Relaxed point defects in BaNiTeO6 (P312)

Each is one defect in a periodic cell, named by the atoms that it adds and removes. Nearby atoms may have rearranged, and its site needn't be the most stable one. Unless it was free, the lattice is the bulk crystal's, which may come from another functional.

One O vacancy (Ba8Ni8O47Te8, net moment 2 μB), relaxed in r2SCAN+U:
71
Lattice="5.041 8.7313 0 5.041 -8.7313 0 0 0 -11.7229" pbc="T T T"
O 4.162 -2.85 -11.151
O 8.816 1.656 -10.76
O 6.291 -6.234 -10.677
O 1.826 -0.173 -10.682
O 3.901 1.615 -10.704
O 6.788 -0.199 -10.648
O 6.344 2.633 -10.64
O 4.244 4.268 -10.568
O 6.683 -2.862 -10.513
O 9.035 -1.689 -10.477
O 6.442 5.921 -10.537
Te 2.354 1.332 -9.582
Te 7.299 1.336 -9.595
Ni 4.825 2.801 -9.574
Ni 4.811 -6.152 -9.542
Te 5.028 -2.982 -9.525
Ni 2.298 -1.535 -9.495
Ni 7.481 -1.541 -9.505
Te 4.896 5.69 -9.426
O 5.432 -4.562 -8.638
O 3.067 -0.143 -8.564
O 3.442 -2.746 -8.528
O 5.897 -1.647 -8.512
O 8.019 -0.078 -8.505
O 5.712 1.505 -8.539
O 3.307 2.632 -8.532
O 8.321 2.561 -8.507
O 8.323 -2.763 -8.379
O 0.887 1.485 -8.384
O 5.444 4.128 -8.433
O 5.884 6.774 -8.215
Ba 7.368 -4.561 -6.614
Ba 4.833 -0.104 -6.585
Ba 9.869 -0.15 -6.602
Ba 7.394 4.327 -6.65
O 6.445 -2.837 -4.756
O 3.856 -1.804 -4.764
O 1.727 -0.178 -4.751
O 6.782 -0.175 -4.757
O 3.902 1.554 -4.757
O 6.366 -6.155 -4.743
O 4.245 -4.546 -4.747
O 8.91 -1.79 -4.731
O 8.956 1.539 -4.73
O 6.38 2.588 -4.746
O 4.241 4.192 -4.735
O 6.438 5.892 -4.73
Ni 4.839 -5.963 -3.665
Te 4.856 -3.057 -3.681
Ni 2.33 -1.601 -3.678
Ni 7.374 -1.597 -3.677
Te 2.317 1.312 -3.678
Te 7.36 1.317 -3.668
Ni 4.844 2.764 -3.671
Te 4.849 5.674 -3.659
O 5.776 -7.194 -2.596
O 5.449 -4.538 -2.594
O 3.268 -2.818 -2.607
O 8.299 -2.824 -2.588
O 5.836 -1.778 -2.621
O 2.93 -0.175 -2.611
O 7.965 -0.177 -2.602
O 5.757 1.507 -2.606
O 3.311 2.57 -2.607
O 8.347 2.582 -2.589
O 5.443 4.183 -2.582
O 5.847 6.936 -2.588
Ba 7.425 -4.55 -0.741
Ba 4.785 -0.26 -0.743
Ba 9.884 -0.13 -0.739
Ba 7.38 4.277 -0.729
